Relaxed structures: Cmcm Pd3Te2(110) on P63/mmc MoS2(0001)

2 cells of Pd3Te2(110) on 12 of MoS2(0001), with [1-10] along [11-20]; the film is strained by +3.5% and −4.3% in the plane and +0.6% along its normal. The learned potential PET-MAD placed the film on the substrate, for up to three pairs of terminations. DFT then relaxed up to 6 Å on each side of the interface, with the rest of the substrate held and the rest of the film rigid, and the same atoms of each slab alone.

The strained slab of Cmcm Pd3Te2(110) alone (48 Pd and 32 Te atoms), relaxed in r2SCAN+rVV10:
80
Lattice="-6.3495 0 0 0 -16.4966 0 0 0 28" pbc="T T F"
Te -1.31 -15.46 7.073
Te -1.306 -11.063 7.07
Te -1.306 -7.214 7.069
Te -1.309 -2.814 7.071
Te -4.668 -13.259 7.529
Te -4.67 -5.016 7.526
Pd -2.144 -13.259 8.237
Pd -2.144 -5.016 8.229
Pd -3.633 -15.619 8.368
Pd -3.63 -10.897 8.362
Pd -3.629 -7.377 8.362
Pd -3.632 -2.657 8.367
Pd -1.466 -9.138 8.922
Pd -1.472 -0.89 8.923
Pd -6.184 -14.742 9.226
Pd -6.182 -11.775 9.226
Pd -6.183 -6.5 9.225
Pd -6.184 -3.534 9.225
Te -5.24 -9.137 9.53
Te -5.243 -0.89 9.526
Te -2.18 -15.315 10.7
Te -2.181 -11.211 10.7
Te -2.179 -7.067 10.7
Te -2.18 -2.962 10.7
Te -5.535 -13.262 11.474
Te -5.536 -5.013 11.474
Pd -4.675 -15.891 11.739
Pd -4.674 -10.635 11.741
Pd -4.675 -7.641 11.742
Pd -4.674 -2.386 11.741
Pd -3.068 -13.265 12.335
Pd -3.068 -5.016 12.335
Pd -2.337 -9.139 12.563
Pd -2.337 -0.89 12.563
Pd -0.802 -14.796 13.064
Pd -0.803 -11.726 13.065
Pd -0.802 -6.548 13.064
Pd -0.803 -3.478 13.065
Te -6.196 -9.139 13.364
Te -6.196 -0.891 13.364
Te -3.245 -15.326 14.31
Te -3.243 -11.198 14.311
Te -3.245 -7.078 14.31
Te -3.243 -2.95 14.311
Te -0.291 -13.261 15.258
Te -0.291 -5.013 15.258
Pd -5.683 -15.858 15.56
Pd -5.682 -10.671 15.557
Pd -5.683 -7.61 15.56
Pd -5.682 -2.423 15.557
Pd -4.145 -13.267 16.069
Pd -4.145 -5.019 16.069
Pd -3.393 -9.142 16.275
Pd -3.393 -0.893 16.275
Pd -1.838 -14.758 16.852
Pd -1.837 -11.772 16.858
Pd -1.838 -6.51 16.852
Pd -1.837 -3.524 16.858
Te -0.906 -9.143 17.111
Te -0.906 -0.894 17.111
Te -4.321 -15.349 17.99
Te -4.323 -11.187 17.987
Te -4.321 -7.101 17.99
Te -4.323 -2.938 17.987
Te -1.119 -13.275 19.132
Te -1.119 -5.027 19.132
Pd -0.215 -15.932 19.305
Pd -0.215 -10.612 19.3
Pd -0.215 -7.684 19.305
Pd -0.215 -2.363 19.3
Pd -4.906 -13.27 19.519
Pd -4.906 -5.021 19.519
Pd -4.196 -9.148 19.702
Pd -4.196 -0.9 19.702
Pd -2.763 -15.022 20.049
Pd -2.758 -11.526 20.039
Pd -2.763 -6.774 20.049
Pd -2.758 -3.278 20.039
Te -1.855 -9.149 20.959
Te -1.855 -0.901 20.959
